Computed properties of Na2LiBiO4 (P-6m2)

This crystal was derived from Na2CuSbO4 (P-6m2; itself a randomly generated crystal) by replacing Cu by Li, then replacing Sb by Bi.

How was it computed?
The geometry is from PBE (VASP, 520 eV cutoff) under symmetry constraints. Values from the machine-learned potential SevenNet-l3i5 follow a separate relaxation.

Computing times, on virtual CPUs of a shared server
Method | k-points | One run
PBE (VASP) | 13×13×4 | 2.8 min on 1 CPU
r2SCAN (VASP) | 13×13×4 | 4.7 min on 2 CPUs
SevenNet-l3i5 | n/a | under 1 s on 1 CPU
One run is the wall time to compute the 8-atom cell from scratch, at fixed geometry with those k-points, plus any analysis of its bands, orbitals and charges, which differs between methods.

A machine-learned potential finds that this structure, once disturbed, distorts and gains at least 134 meV per atom. The density of states is a broadened average over interpolated bands, and can be 20% or more from the value at the Fermi level itself. The orbitals' densities at the program's own Fermi level add up to more than the PBE density of states. Two such values in three are over 10% too low, and some by half.

Where are the atoms?
data_Na2LiBiO4
_symmetry_space_group_name_H-M 'P-6m2'
_symmetry_Int_Tables_number 187
_cell_length_a 3.823
_cell_length_b 3.823
_cell_length_c 9.043
_cell_angle_alpha 90
_cell_angle_beta 90
_cell_angle_gamma 120
loop_
_atom_site_label
_atom_site_fract_x
_atom_site_fract_y
_atom_site_fract_z
O1 0.3333 0.6667 0.5
O2 0.6667 0.3333 0.224
O3 0 0 0
Na1 0 0 0.3132
Li1 0.6667 0.3333 0.5
Bi1 0.6667 0.3333 0

What does the calculation predict?
Method | Formation energy (eV/atom) | Volume per atom (Å³) | Density of states at E_F (states/eV per atom) | Highest phonon at Γ (cm⁻¹)
PBE | −1.115 | 14.31 | 0.32 | n/a
SevenNet-l3i5 | −1.108 | 14.01 | n/a | 512

It has no band gap in PBE, and the states at the Fermi level are mainly O p.

What is known of its stability?
At 0 K, local-orbital revPBE in the program SIESTA finds it unstable, with imaginary vibration at the zone centre (down to 90i cm⁻¹).